Relaxed structures: P-3m1 La2O3(0001) on P-3m1 CaMg2As2(0001)

4 cells of La2O3(0001) on 3 of CaMg2As2(0001), with [2-1-10] along [1-100]; the film is strained by −4.3% and −4.3% in the plane and +5.4% along its normal. The learned potential PET-MAD placed the film on the substrate, for up to three pairs of terminations. DFT then relaxed up to 6 Å on each side of the interface, with the rest of the substrate held and the rest of the film rigid, and the same atoms of each slab alone.

The strained slab of P-3m1 La2O3(0001) alone (24 La and 36 O atoms), relaxed in r2SCAN+rVV10:
60
Lattice="0 7.5092 0 -6.5032 -3.7546 0 0 0 30.72" pbc="T T F"
O -3.26 -0.628 6.63
O -0.009 1.249 6.63
O -3.26 3.126 6.63
O -0.009 5.003 6.63
La -4.344 -2.506 7.356
La -1.093 -0.629 7.356
La -4.344 1.249 7.356
La -1.093 3.126 7.356
O -5.428 -0.629 8.943
O -2.176 1.248 8.943
O -5.428 3.126 8.943
O -2.176 5.003 8.943
La -3.26 -0.629 10.52
La -0.009 1.248 10.52
La -3.26 3.125 10.52
La -0.009 5.003 10.52
O -4.344 -2.507 11.26
O -1.093 -0.629 11.26
O -4.344 1.248 11.26
O -1.093 3.125 11.26
O -3.261 -0.629 13.05
O -0.009 1.248 13.05
O -3.261 3.125 13.05
O -0.009 5.003 13.05
La -4.344 -2.506 13.784
La -1.092 -0.629 13.784
La -4.344 1.248 13.784
La -1.092 3.126 13.784
O -5.426 -0.63 15.362
O -2.174 1.247 15.362
O -5.426 3.124 15.362
O -2.174 5.001 15.362
La -3.259 -0.628 16.939
La -0.007 1.249 16.939
La -3.259 3.127 16.939
La -0.007 5.004 16.939
O -4.344 -2.506 17.672
O -1.092 -0.629 17.672
O -4.344 1.249 17.672
O -1.092 3.126 17.672
O -3.259 -0.629 19.439
O -0.008 1.249 19.439
O -3.259 3.126 19.439
O -0.008 5.003 19.439
La -4.345 -2.507 20.188
La -1.094 -0.63 20.188
La -4.345 1.247 20.188
La -1.094 3.125 20.188
O -5.422 -0.624 21.762
O -2.17 1.253 21.762
O -5.422 3.13 21.762
O -2.17 5.008 21.762
La -3.26 -0.629 23.36
La -0.009 1.249 23.36
La -3.26 3.126 23.36
La -0.009 5.003 23.36
O -4.343 -2.505 24.1
O -1.091 -0.628 24.1
O -4.343 1.249 24.1
O -1.091 3.126 24.1
